Relaxed surfaces of TlAsTeO6 (Imma)

Miller indices refer to the conventional cell with roughly a = 7.1 Å, b = 6.8 Å, c = 9.8 Å. A slab's termination, or an adsorbate's site, needn't be the most stable one. Unless it was free, the lattice is the bulk crystal's, which may come from another functional.

A (213) slab (10 As, 60 O, 10 Te and 10 Tl atoms), relaxed in r2SCAN with the first 32 atoms held:
90
Lattice="6.9303 0 0 2.9995 15.0021 0 0 0 25.7613" pbc="T T F"
O 3.052 12.941 10.83
O 4.793 5.021 11.313
O 1.997 4.939 11.385
O 6.582 10.558 11.409
Tl 3.324 10.053 11.469
O 5.681 0.104 11.727
O 1.43 0.209 11.77
As 6.944 1.383 11.867
O 5.527 2.557 11.964
O 1.276 2.662 12.007
O 3.375 7.21 12.326
Tl 6.632 7.715 12.266
O 7.959 12.829 12.35
O 5.163 12.747 12.422
O 6.905 4.827 12.905
As 1.671 4.114 12.999
Te 5.136 4.114 12.999
Te 6.635 11.615 12.999
O 3.367 3.4 13.093
O 5.312 10.401 13.648
O 8.108 10.482 13.576
Tl 3.639 0.513 13.732
O 6.897 1.018 13.673
O 2.065 5.566 13.991
O 4.744 5.67 14.034
As 3.328 6.845 14.131
O 1.911 8.019 14.228
O 4.59 8.123 14.271
Tl 3.016 13.177 14.53
O 1.344 3.288 14.613
O 6.689 12.671 14.589
O 5.478 3.207 14.685
O 3.519 4.072 6.693
O 1.938 6.352 7.256
Tl 8.686 12.207 7.313
O 1.309 1.718 7.513
O 5.635 1.665 7.519
As 3.354 5.506 7.531
O 4.745 6.465 7.486
Tl 3.477 2.05 7.762
O 6.83 10.854 7.865
O 3.665 8.782 7.971
O 6.67 7.583 8.259
Te 8.51 8.387 8.289
Te 6.958 0.787 8.562
As 5.067 8.085 8.629
O 4.469 14.572 9.004
O 8.638 14.499 9.053
O 3.3 4.915 9.191
Tl 6.913 4.741 9.289
O 5.448 9.497 9.616
As 6.671 10.857 9.581
O 8.149 9.64 9.723
O 5.234 12.062 9.685
O 7.922 12.215 9.726
O 1.992 7.233 9.892
O 6.964 1.867 10.056
O 4.751 7.177 10.085
O 6.606 14.37 10.611
Te 4.838 13.63 10.7
As 8.291 13.648 10.732
Te 3.31 6.101 10.761
O 3.283 10.299 15.114
Te 6.928 2.104 15.227
As 4.959 9.586 15.257
Te 8.473 9.557 15.265
O 6.685 8.884 15.414
O 5.275 1.109 15.741
O 3.3 6.402 15.915
O 0.971 0.533 15.991
O 5.366 11.066 16.196
O 8.139 11.14 16.349
As 6.759 12.191 16.363
O 7.991 13.695 16.443
O 4.625 8.784 16.893
O 7.21 2.676 17.014
O 1.894 8.678 16.953
As 4.727 0.25 17.112
Tl 6.812 6.564 17.158
Te 3.355 7.439 17.448
O 3.243 0.854 17.499
Te 0.898 0.827 17.948
O 6.246 12.658 17.859
Tl 2.94 3.7 18.19
O 5.85 0.667 18.331
O 2.041 6.576 18.426
O 4.718 6.657 18.414
O 4.054 14.102 18.41
Tl 4.134 11.734 18.639
O 1.44 1.929 19.267

A (125) slab (14 As, 84 O, 14 Te and 14 Tl atoms), relaxed in r2SCAN with the first 66 atoms held:
126
Lattice="11.8282 0 0 -1.7496 12.0654 0 0 0 28.8526" pbc="T T F"
O 2.109 2.939 11.414
Tl 5.21 7.204 11.454
O -0.255 7.5 11.565
O 6.043 1.557 11.843
Te 1.328 6.458 11.8
O 8.442 11.359 11.758
O 2.911 5.416 12.036
Tl 9.274 5.712 12.147
O 0.548 9.976 12.187
O 10.016 9.262 12.317
O 2.592 11.656 12.364
O 6.845 4.033 12.465
As 3.266 3.706 12.625
Te 2.391 9.739 12.625
As 8.305 9.739 12.625
O -0.313 3.38 12.785
O 2.191 7.822 12.886
O 6.595 10.216 12.932
Tl 9.086 1.7 13.103
O 4.235 9.502 13.063
O 3.621 1.997 13.214
Te 5.204 0.955 13.45
O 0.49 5.856 13.407
O 8.169 8.119 13.492
O 5.037 11.978 13.685
Tl 1.322 0.209 13.796
O 4.424 4.473 13.836
O 2.064 3.759 13.967
O 6.468 6.153 14.013
O 8.972 10.595 14.114
As 0.353 4.236 14.274
Te 6.267 4.236 14.274
As 5.393 10.269 14.274
O 1.814 9.942 14.434
O 6.067 2.319 14.535
O 10.471 4.713 14.582
O 8.111 3.998 14.712
Tl -0.616 8.263 14.752
O 5.748 8.559 14.863
O 4.366 0.353 15.056
O 0.217 2.616 15.141
Te 7.331 7.517 15.099
O 8.913 6.475 15.335
Tl 3.449 6.771 15.445
O 6.55 11.035 15.485
O 4.19 10.321 15.616
O 10.344 0.65 15.662
O 1.019 5.092 15.763
As 9.269 4.765 15.923
As 2.48 10.798 15.923
Te 8.394 10.798 15.923
O 5.69 4.439 16.083
O 8.193 8.881 16.184
O 0.769 11.275 16.231
Tl 3.26 2.759 16.401
O 10.237 10.561 16.361
O 9.624 3.056 16.512
Te 11.207 2.014 16.748
O 6.492 6.915 16.705
O 2.343 9.178 16.79
O 0.961 0.971 16.984
Tl 7.325 1.268 17.095
O 10.426 5.532 17.134
O 8.066 4.818 17.265
O 0.642 7.212 17.311
O 3.146 11.654 17.412
Tl -1.391 9.594 7.283
O 8.573 8.167 7.632
O 3.004 8.877 8.142
O 11.062 0.998 8.581
Tl 5.302 10.603 8.75
Tl 2.795 4.243 8.755
As 9.685 2.178 8.979
O 6.248 8.511 9.11
O 8.353 10.489 9.056
O 0.842 3.05 9.157
Te 8.102 8.371 9.41
As 2.193 8.692 9.522
O 0.582 9.208 9.543
O 6.876 3.232 9.776
O 10.072 8.472 9.751
O 8.016 6.603 10.027
O 9.162 0.894 10.095
O 2.225 7.06 10.138
Te 9.13 11.891 10.121
O 10.256 3.301 10.307
O -1.014 10.956 10.291
O 0.482 5.123 10.735
O 3.03 9.549 10.785
Te 0.278 3.141 10.908
As -0.698 9.241 10.945
O -0.057 1.243 11.212
As 6.079 3.14 11.161
O 4.476 3.718 11.194
O 7.637 8.892 11.217
As 6.346 5.279 17.449
Te 0.437 5.294 17.601
As -0.378 11.337 17.556
O 0.24 3.342 17.809
O 7.77 11.018 17.779
O 2.412 5.039 17.879
O 4.8 6.046 17.929
O -0.079 9.69 18.154
O 10.343 1.429 18.407
Te 1.478 8.611 18.422
O 2.455 0.117 18.725
O 6.15 4.213 18.837
O 3.052 7.542 18.825
O 4.479 1.974 18.855
As 3.437 5.869 19.017
O -1.592 11.37 19.004
As 8.625 11.872 19.017
Te 2.536 11.965 19.208
O 0.12 5.463 19.386
O 2.438 10.033 19.421
O 7.882 2.217 19.566
O 6.103 0.337 19.755
Te 6.084 2.452 19.809
Tl 9.64 4.624 19.789
O 0.717 8.165 20.082
O 3.68 5.264 20.477
O 7.934 11.72 20.473
O 1.998 12.051 21
Tl 0.494 10.232 21.179
O 5.788 2.808 21.522
Tl 7.736 0.378 21.84

A (015) slab (12 As, 72 O, 12 Te and 12 Tl atoms), relaxed in r2SCAN with the first 45 atoms held:
108
Lattice="7.0925 0 0 -3.5462 17.6377 0 0 0 26.9216" pbc="T T F"
O 2.208 5.77 11.414
O 4.884 5.77 11.414
O 0 7.238 11.407
O 3.546 3.695 11.46
As 3.546 1.897 11.579
O 3.546 0.099 11.699
O -1.338 15.662 11.745
O 1.338 15.662 11.745
O 3.546 14.193 11.752
O 2.208 8.476 12.196
O 4.884 8.476 12.196
Tl 3.546 17.521 12.445
As 3.546 5.153 12.52
Te -1.773 13.971 12.52
Te 1.773 13.971 12.52
Tl 0 10.422 12.595
O 2.208 1.829 12.844
O 4.884 1.829 12.844
O 3.546 10.207 13.341
O -2.208 12.281 13.296
O 2.208 12.281 13.296
O 0 13.75 13.288
As 3.546 8.408 13.461
O 0 3.067 13.633
O 2.208 4.536 13.626
O 4.884 4.536 13.626
O 3.546 6.61 13.58
O -2.208 14.988 14.078
O 2.208 14.988 14.078
Tl 0 6.394 14.327
Te 1.773 2.845 14.401
Te 5.319 2.845 14.401
As 3.546 11.664 14.401
Tl 0 16.934 14.476
O 2.208 8.341 14.725
O 4.884 8.341 14.725
O 1.338 1.155 15.177
O 5.754 1.155 15.177
O 3.546 2.623 15.17
O 3.546 16.718 15.223
As 3.546 14.92 15.342
O 0 9.579 15.515
O -2.208 11.047 15.507
O 2.208 11.047 15.507
O 3.546 13.122 15.462
O 1.411 0.506 7.12
O 5.682 0.506 7.12
Tl 3.546 16.23 7.077
Tl 3.546 4.318 7.491
O 3.546 1.701 8.135
O 1.438 3.169 8.268
O 5.655 3.169 8.268
Te 1.757 1.277 8.72
Te 5.336 1.277 8.72
As 0 9.644 8.759
Tl 0 4.62 9.001
O 1.357 6.491 9.025
O 5.736 6.491 9.025
O 0 11.532 8.99
O 0 14.438 9.14
O 0 0.972 9.509
O -1.325 16.976 9.455
O 1.325 16.976 9.455
O 3.546 7.84 9.899
O -1.318 9.219 9.856
O 1.318 9.219 9.856
As 0 12.993 9.891
O 2.148 1.903 10.471
O 4.945 1.903 10.471
As 0 16.525 10.489
Te 1.788 7.397 10.594
Te 5.304 7.397 10.594
Tl 3.546 10.798 10.683
O -1.35 12.794 10.961
O 1.35 12.794 10.961
O 1.345 3.915 16.009
O 5.748 3.915 16.009
Tl 3.546 5.797 16.134
As 0 0.437 16.325
Te -1.804 9.391 16.267
Te 1.804 9.391 16.267
Tl 0 13.188 16.351
O -2.231 14.869 16.581
O 2.231 14.869 16.581
As 0 3.577 17.072
O 3.546 9.125 17.054
O -1.332 7.741 17.185
O 1.332 7.741 17.185
O 0 15.768 17.392
O -2.17 17.521 17.356
O 2.17 17.521 17.356
O 0 1.947 17.46
O -1.372 10.444 17.867
O 1.372 10.444 17.867
Te -1.759 15.847 18.223
Te 1.759 15.847 18.223
O 0 4.637 18.287
As 0 7.295 18.317
Tl 3.546 13.319 18.652
O -1.576 13.887 18.815
O 1.576 13.887 18.815
As 0 10.363 18.944
O 3.546 15.631 18.897
O 0 8.702 19.44
O -1.328 16.597 19.802
O 1.328 16.597 19.802
O 0 11.446 20.112
Tl 3.546 0.797 20.346

A (110) slab (12 As, 72 O, 12 Te and 12 Tl atoms), relaxed in r2SCAN:
108
Lattice="9.7914 0 0 0 9.8103 0 0 0 29.1004" pbc="T T F"
Tl 5.348 9.03 5.588
O 4.615 7.172 7.06
O 7.211 8.56 7.116
O 6.181 1.196 7.381
O 8.289 3.231 7.485
O 1.058 3.128 7.605
O 4.42 4.221 7.551
Tl 6.252 3.422 7.849
Te 7.184 0.008 8.417
Te 2.54 4.61 8.366
O 8.915 0.848 8.493
As 9.552 2.545 8.533
As 4.715 7.102 8.688
O 4.696 8.733 9.253
O 3.396 6.271 9.384
O 6.127 6.365 9.379
O 1.15 1.561 9.623
O 1.046 5.167 9.581
O 8.033 8.438 9.628
O 3.251 3.5 9.733
Tl 1.095 8.362 9.812
O 6.382 0.687 10.01
O 8.962 3.265 9.978
O 8.509 5.778 10.148
O 3.748 0.986 10.157
Te 7.321 7.086 10.809
Te 2.414 2.183 10.872
As 9.762 4.645 10.926
As 4.928 9.663 10.897
O 5.96 8.256 11.489
O 1.253 3.522 11.648
O 3.58 8.799 11.821
O 6.49 5.812 12.036
O 0.591 5.915 12.032
O 1.637 0.911 12.104
Tl 8.388 1.075 12.114
O 8.504 7.807 12.131
O 3.642 2.795 12.234
O 8.636 3.942 12.211
Tl 3.494 5.662 12.24
O 5.524 0.812 12.258
O 6.125 3.235 12.642
O 1.173 8.193 12.562
Te 7.267 4.593 13.338
As 9.721 7.045 13.293
Te 2.447 9.424 13.275
As 4.88 2.088 13.375
O 8.426 5.96 14.016
O 3.682 0.846 14.06
O 3.199 8.068 14.42
O 6.126 1.382 14.518
O 1.112 6.241 14.474
Tl 6.23 8.273 14.522
O 9.123 8.251 14.501
O 1.23 0.292 14.583
Tl 1.334 3.212 14.578
O 4.228 3.233 14.599
O 6.008 5.243 14.627
O 8.095 3.416 14.68
O 8.578 0.829 15.04
O 3.53 5.525 15.084
As 9.776 9.396 15.725
Te 7.343 2.06 15.825
As 4.826 4.44 15.807
Te 2.371 6.891 15.762
O 6.069 3.292 16.538
O 1.229 8.249 16.458
O 0.628 0.862 16.842
Tl 8.39 5.823 16.86
O 3.741 7.542 16.889
O 8.538 8.689 16.866
Tl 3.492 0.599 16.987
O 6.532 0.763 16.997
O 3.609 3.678 16.97
O 5.487 5.569 17.068
O 1.594 5.673 17.064
O 8.475 2.686 17.279
O 6.149 7.962 17.452
O 1.064 3.228 17.611
As 0.033 1.821 18.203
As 4.867 6.84 18.174
Te 7.31 9.301 18.229
Te 2.425 4.398 18.291
O 8.644 0.688 18.944
O 3.613 5.706 18.952
O 1.486 0.987 19.091
O 4.067 8.22 19.122
Tl 5.99 3.122 19.289
O 8.147 7.985 19.368
O 6.046 0.114 19.477
O 3.138 3.046 19.473
O 5.941 6.317 19.52
O 1.231 5.119 19.721
O 8.292 5.213 19.716
O 9.592 2.751 19.847
As 9.611 4.382 20.412
O 4.02 0.826 20.608
As 4.656 8.939 20.567
Te 2.288 1.666 20.683
Te 7.436 6.874 20.734
Tl 1.357 8.062 21.251
O 9.316 7.263 21.549
O 5.954 8.356 21.495
O 3.394 8.253 21.615
O 1.285 0.478 21.719
O 2.316 2.924 21.984
O 9.51 4.313 22.041
Tl 0.452 2.454 23.512

A (123) slab (10 As, 60 O, 10 Te and 10 Tl atoms), relaxed in r2SCAN with the first 33 atoms held:
90
Lattice="6.9303 0 0 2.9861 15.2183 0 0 0 25.4321" pbc="T T F"
O 3.276 6.497 10.821
O 8.513 14.433 11.197
O 4.262 14.507 11.283
O 6.676 8.887 11.365
Tl 3.003 9.366 11.538
O 1.997 1.605 11.742
O 4.793 1.71 11.714
Te 3.321 2.981 11.702
O 1.849 4.253 11.691
O 4.645 4.357 11.663
Tl 6.625 11.815 11.867
O 2.953 12.294 12.039
O 5.366 6.674 12.122
O 8.045 6.748 12.207
O 6.353 14.684 12.584
As 1.671 0.146 12.818
Te 5.136 0.146 12.818
As 6.629 7.755 12.818
O 6.905 0.827 13.052
O 5.212 8.763 13.429
O 7.891 8.837 13.514
O 3.375 3.217 13.597
Tl 6.632 3.696 13.769
O 4.478 11.258 13.945
Te 3.006 12.529 13.934
O 8.464 13.801 13.923
O 4.33 13.905 13.894
O 8.613 11.153 13.973
Tl 3.324 6.144 14.099
O 6.582 6.623 14.271
O 2.065 1.003 14.354
O 4.744 1.077 14.439
O 3.052 9.014 14.815
O 5.686 0.52 6.822
O 1.22 0.629 6.947
O 4.344 13.159 7.009
Tl 3.46 0.725 7.189
Tl 4.299 7.458 7.203
O 2.276 3.111 7.323
O 8.53 13.122 7.316
Te 2.993 14.395 7.374
O 4.585 3.005 7.471
O 6.374 8.702 7.623
Tl 6.907 2.87 7.755
O 2.669 10.809 7.83
O 6.609 11.975 8.099
Te 4.685 11.343 8.21
As 3.358 3.823 8.512
As 8.24 11.62 8.483
O 1.935 4.885 8.952
O 4.558 5.016 8.959
O 3.016 14.721 9.199
Te 6.587 8.724 9.45
O 5.266 7.286 9.543
O 8.079 7.42 9.483
O 7.855 10.159 9.53
O 5.077 9.986 9.63
O 4.304 12.448 9.748
O 3.297 2.655 9.789
O 8.608 12.461 9.931
O 6.651 5.126 10.329
Te 1.485 5.853 10.559
As 4.981 5.85 10.59
As 3.012 13.494 10.596
As 8.295 9.647 15.048
As 3.299 2.042 15.114
Te 4.852 9.698 15.111
O 6.654 10.34 15.264
O 1.181 5.405 15.743
O 4.714 2.997 15.803
Tl 6.611 14.064 15.814
O 3.004 12.895 15.855
O 2.003 3.037 15.983
O 5.289 5.471 16.083
Te 6.733 6.868 16.134
O 8.071 8.171 16.139
Tl 0.258 0.722 16.244
O 5.275 8.085 16.267
O 3.271 0.902 16.509
O 4.447 10.642 16.62
O 8.705 10.446 16.667
As 5.058 4.09 17.057
As 9.116 12.018 17.143
Te 1.426 4.432 17.342
O 7.655 12.887 17.355
O 6.633 3.456 17.472
O 7.124 6.203 17.866
O 3.944 4.251 18.226
O 3.062 12.129 18.52
Tl 5.305 10.988 18.749

A (123) slab (10 As, 60 O, 10 Te and 10 Tl atoms), relaxed in r2SCAN with the first 33 atoms held:
90
Lattice="6.9303 0 0 2.9861 15.2183 0 0 0 25.4321" pbc="T T F"
O 3.276 6.497 10.821
O 8.513 14.433 11.197
O 4.262 14.507 11.283
O 6.676 8.887 11.365
Tl 3.003 9.366 11.538
O 1.997 1.605 11.742
O 4.793 1.71 11.714
Te 3.321 2.981 11.702
O 1.849 4.253 11.691
O 4.645 4.357 11.663
Tl 6.625 11.815 11.867
O 2.953 12.294 12.039
O 5.366 6.674 12.122
O 8.045 6.748 12.207
O 6.353 14.684 12.584
As 1.671 0.146 12.818
Te 5.136 0.146 12.818
As 6.629 7.755 12.818
O 6.905 0.827 13.052
O 5.212 8.763 13.429
O 7.891 8.837 13.514
O 3.375 3.217 13.597
Tl 6.632 3.696 13.769
O 4.478 11.258 13.945
Te 3.006 12.529 13.934
O 8.464 13.801 13.923
O 4.33 13.905 13.894
O 8.613 11.153 13.973
Tl 3.324 6.144 14.099
O 6.582 6.623 14.271
O 2.065 1.003 14.354
O 4.744 1.077 14.439
O 3.052 9.014 14.815
O 5.808 0.493 6.707
O 4.418 13.232 6.927
O 1.404 0.731 7.216
Tl 3.606 0.92 7.215
O 2.442 3.242 7.213
Tl 4.197 7.541 7.251
O 8.623 13.122 7.353
Te 3.076 14.419 7.385
O 6.354 8.711 7.624
O 4.776 2.783 7.73
O 2.71 10.789 7.842
Tl 7.111 2.778 7.891
O 6.659 11.974 8.083
Te 4.733 11.344 8.204
As 3.418 3.815 8.511
As 8.289 11.631 8.473
O 4.563 5.044 8.905
O 1.935 4.849 8.975
O 2.98 14.742 9.211
Te 6.602 8.729 9.446
O 8.079 7.409 9.475
O 7.877 10.15 9.52
O 5.262 7.3 9.551
O 5.096 10.013 9.629
O 4.327 12.498 9.699
O 3.234 2.66 9.795
O 8.634 12.434 9.951
O 6.639 5.126 10.328
Te 1.483 5.842 10.556
As 4.985 5.865 10.594
As 3.013 13.499 10.593
As 8.296 9.647 15.049
As 3.299 2.043 15.113
Te 4.852 9.698 15.111
O 6.654 10.34 15.266
O 1.181 5.405 15.742
O 4.715 2.997 15.802
Tl 6.617 14.065 15.818
O 3.003 12.895 15.854
O 2.003 3.038 15.982
O 5.288 5.471 16.084
Te 6.732 6.869 16.134
O 8.071 8.171 16.139
Tl 0.267 0.72 16.247
O 5.274 8.084 16.266
O 3.27 0.904 16.509
O 4.447 10.64 16.622
O 8.706 10.445 16.668
As 5.058 4.089 17.057
As 9.123 12.014 17.145
Te 1.427 4.434 17.341
O 7.657 12.879 17.36
O 6.635 3.456 17.471
O 7.124 6.203 17.866
O 3.945 4.248 18.227
O 3.074 12.132 18.519
Tl 5.361 11.051 18.716

A (114) slab (10 As, 60 O, 10 Te and 10 Tl atoms), relaxed in r2SCAN with the first 32 atoms held:
90
Lattice="9.8103 0 0 -4.4603 10.955 0 0 0 25.1469" pbc="T T F"
O 1.393 0.825 10.799
As 0.222 2.196 10.797
O -0.948 3.566 10.795
Te -2.008 7.673 10.797
O 3.729 0.095 11.126
Tl 1.616 6.105 11.195
O -1.349 5.951 11.294
O 4.58 6.119 11.377
O 8.868 1.002 11.58
O 6.298 0.363 11.724
As 7.691 4.388 11.892
Te 0.556 9.865 11.892
O -0.726 8.412 12.06
O 6.515 7.773 12.204
O 0.992 2.656 12.406
O 6.921 2.824 12.49
Tl 3.957 2.67 12.589
O 1.844 8.68 12.657
Te 7.58 1.102 12.987
O 6.521 5.209 12.988
As 5.35 6.579 12.987
O 4.179 7.95 12.985
O -0.954 4.478 13.316
Tl -3.067 10.489 13.385
O 3.779 10.334 13.483
O -0.103 10.502 13.567
O 4.185 5.386 13.769
O 1.616 4.747 13.914
Te 0.334 3.294 14.082
As 3.009 8.771 14.082
O 8.862 1.84 14.249
O 6.293 1.201 14.394
O 8.786 0.577 6.467
O 3.87 3.093 7.104
Tl 5.432 1.059 7.248
O 1.242 2.494 7.194
O 1.075 9.192 7.256
Te 0.168 1.079 7.678
As 2.665 6.589 7.671
O 5.872 4.917 8.032
O 1.982 4.951 7.952
Tl -1.479 4.728 8.169
O -3.194 10.68 8.287
Te 2.73 3.269 8.486
O -0.757 10.103 8.64
As 0.444 8.73 8.701
O 1.494 7.227 8.828
O 3.935 6.693 8.949
O 3.231 1.486 9.049
O 9.096 1.647 9.208
O -0.81 7.591 9.301
O 6.491 6.996 9.602
Te 5.257 5.445 9.653
As -1.884 10.923 9.717
O 1.31 3.316 9.858
O 3.846 4.075 9.871
O 1.252 9.272 10.207
Tl 4.309 9.105 10.379
O -2.66 9.426 10.41
O 6.549 4.294 10.503
Tl -1.094 6.831 14.628
O 6.07 7.136 14.601
O 2.215 7.232 14.73
O 3.617 1.152 14.948
As 5.088 0.06 15.097
O 1.442 2.102 15.1
Te 2.953 5.507 15.15
O 1.871 9.738 15.296
O 4.097 8.847 15.527
O 3.549 3.732 15.596
O -0.307 3.925 15.857
O -0.509 9.519 15.897
O -3.364 9.499 16.127
As 2.934 2.185 16.218
Te 5.453 7.67 16.357
O 4.191 6.173 16.454
Tl 8.635 0.371 16.555
O 1.647 5.619 16.622
O 5.101 0.656 16.921
O -2.721 7.015 16.956
O 4.615 1.99 17.079
Te -1.832 9.869 17.12
As 0.725 4.274 17.221
O 2.24 0.719 17.254
O 1.899 3.059 17.539
Tl 2.318 8.248 17.781
O 4.812 8.269 17.976
O -0.166 4.73 18.492
O -1.551 9.17 18.74
Tl -2.173 6.517 19.225

A (011) slab (8 As, 48 O, 8 Te and 8 Tl atoms), relaxed in r2SCAN:
72
Lattice="6.9303 0 0 -0.3283 12.1872 0 0 0 25.5458" pbc="T T F"
As 6.923 0.046 7.3
Tl 3.128 8.543 7.422
Tl 0.093 4.427 7.984
O 6.539 10.589 8.004
O 5.503 0.806 8.06
O 1.283 0.858 8.145
O 1.644 6.683 8.153
O 4.048 4.945 8.387
O 4.365 6.342 8.457
O 5.332 8.65 9.372
O 3.345 0.47 9.452
O 2.061 2.832 9.479
O 1.126 8.931 9.471
O 4.855 2.894 9.657
O 6.563 6.326 9.821
As 1.686 0.99 9.924
Te 5.102 0.976 9.941
Te 1.426 7.051 9.942
Te 6.577 10.078 9.876
Te 3.383 4.068 10.124
As 4.926 7.012 10.168
O 5.094 11.259 10.244
O 3.221 7.689 10.329
O 0.971 11.416 10.253
O -0.029 1.523 10.36
O 1.858 5.215 10.48
O 4.519 5.395 10.929
O 2.028 1.147 11.704
O 4.687 1.084 11.79
O 1.092 7.47 11.791
O 5.233 7.577 11.807
O 6.665 9.735 11.775
O 3.312 3.46 11.914
Tl 2.979 10.068 12.048
Tl 6.747 3.857 12.145
As 3.303 1.854 12.773
As 6.627 8.188 12.773
Tl 3.183 6.184 13.4
Tl -0.308 12.161 13.497
O 6.617 6.582 13.632
O 4.696 2.464 13.739
O 3.264 0.306 13.771
O 1.907 2.572 13.755
O 0.972 8.894 13.842
O 5.243 8.958 13.755
O 5.411 4.647 14.617
O 1.142 4.826 15.066
O 6.708 2.352 15.217
O 3.028 8.518 15.186
O 1.7 10.813 15.293
O 4.507 10.97 15.302
As 5.004 3.03 15.378
Te 6.547 5.974 15.422
Te 1.573 2.991 15.604
As 1.314 9.051 15.622
Te 4.828 9.065 15.605
O 3.367 3.716 15.724
Te 3.025 12.151 15.67
O 5.074 7.148 15.889
O 1.874 1.11 16.075
O 0.939 7.21 16.066
O 6.585 9.572 16.094
O 4.597 1.392 16.174
O 5.564 3.7 17.089
O 5.882 5.097 17.158
O 1.355 3.358 17.393
O 1.716 9.184 17.401
O 4.427 9.235 17.486
O 3.063 11.64 17.542
Tl 2.907 5.615 17.562
Tl 6.802 1.499 18.124
As 3.006 9.996 18.245

A (031) slab (10 As, 60 O, 10 Te and 10 Tl atoms), relaxed in r2SCAN with the first 39 atoms held:
90
Lattice="7.0925 0 0 -3.5462 15.073 0 0 0 26.4967" pbc="T T F"
Te 1.773 3.528 11.047
Te 5.319 3.528 11.047
As 0 11.065 11.047
O 3.546 2.749 11.227
O -1.338 9.927 11.603
O 1.338 9.927 11.603
O 0 0.545 11.735
Tl 0 14.861 11.91
O 2.208 5.028 12.146
O 4.884 5.028 12.146
As 3.546 6.294 12.148
O 2.208 7.561 12.149
O 4.884 7.561 12.149
Tl 3.546 12.801 12.385
O 0 12.044 12.56
O 1.338 2.662 12.692
O 5.754 2.662 12.692
O 3.546 9.839 13.069
As 0 1.524 13.248
Te -1.773 9.06 13.248
Te 1.773 9.06 13.248
O 0 8.281 13.428
O 1.338 0.386 13.804
O 5.754 0.386 13.804
O 3.546 6.077 13.937
Tl 0 5.32 14.111
O -1.338 10.56 14.348
O 1.338 10.56 14.348
As 0 11.827 14.349
O -1.338 13.093 14.35
O 1.338 13.093 14.35
Tl 3.546 3.26 14.587
O 0 2.503 14.761
O 2.208 8.194 14.894
O 4.884 8.194 14.894
O 3.546 0.299 15.27
As 3.546 7.056 15.45
Te -1.773 14.593 15.45
Te 1.773 14.593 15.45
O -2.859 13.945 7.211
O 2.859 13.945 7.211
O 3.546 6.11 7.584
Tl 3.546 9.85 7.575
O -1.722 11.492 7.634
O 1.722 11.492 7.634
Tl 3.546 1.221 8.187
O 0 13.721 8.375
Te -1.822 12.89 8.779
Te 1.822 12.89 8.779
As 3.546 5.455 9.045
O 2.195 4.398 9.353
O 4.897 4.398 9.353
O 0 10.342 9.525
O 3.546 12.398 9.488
O -2.166 14.779 9.6
O 2.166 14.779 9.6
Tl 0 7.998 9.817
O 1.297 2.054 9.896
O 5.795 2.054 9.896
As 0 0.742 10.038
O 3.546 6.572 10.333
O -1.285 12.423 10.548
O 1.285 12.423 10.548
O 0 4.307 10.921
O 3.546 13.792 15.575
O 2.165 5.977 16.109
O 4.927 5.977 16.109
Tl 3.546 10.819 16.07
O 0 11.543 16.165
As 0 2.286 16.437
O 1.3 1.003 16.593
O 5.793 1.003 16.593
O 1.308 3.451 16.687
O 5.784 3.451 16.687
Tl 0 8.305 16.76
O 3.546 8.162 16.941
O -1.374 13.682 17.133
O 1.374 13.682 17.133
O 0 5.771 17.502
As 0 12.675 17.462
O 3.546 4.276 17.661
Te 1.77 5.016 17.82
Te 5.323 5.016 17.82
As 3.546 7.788 18.681
O 2.175 6.69 18.756
O 4.918 6.69 18.756
O 0 11.969 18.898
O 1.51 4.121 19.367
O 5.582 4.121 19.367
Tl 3.546 2.926 20.214
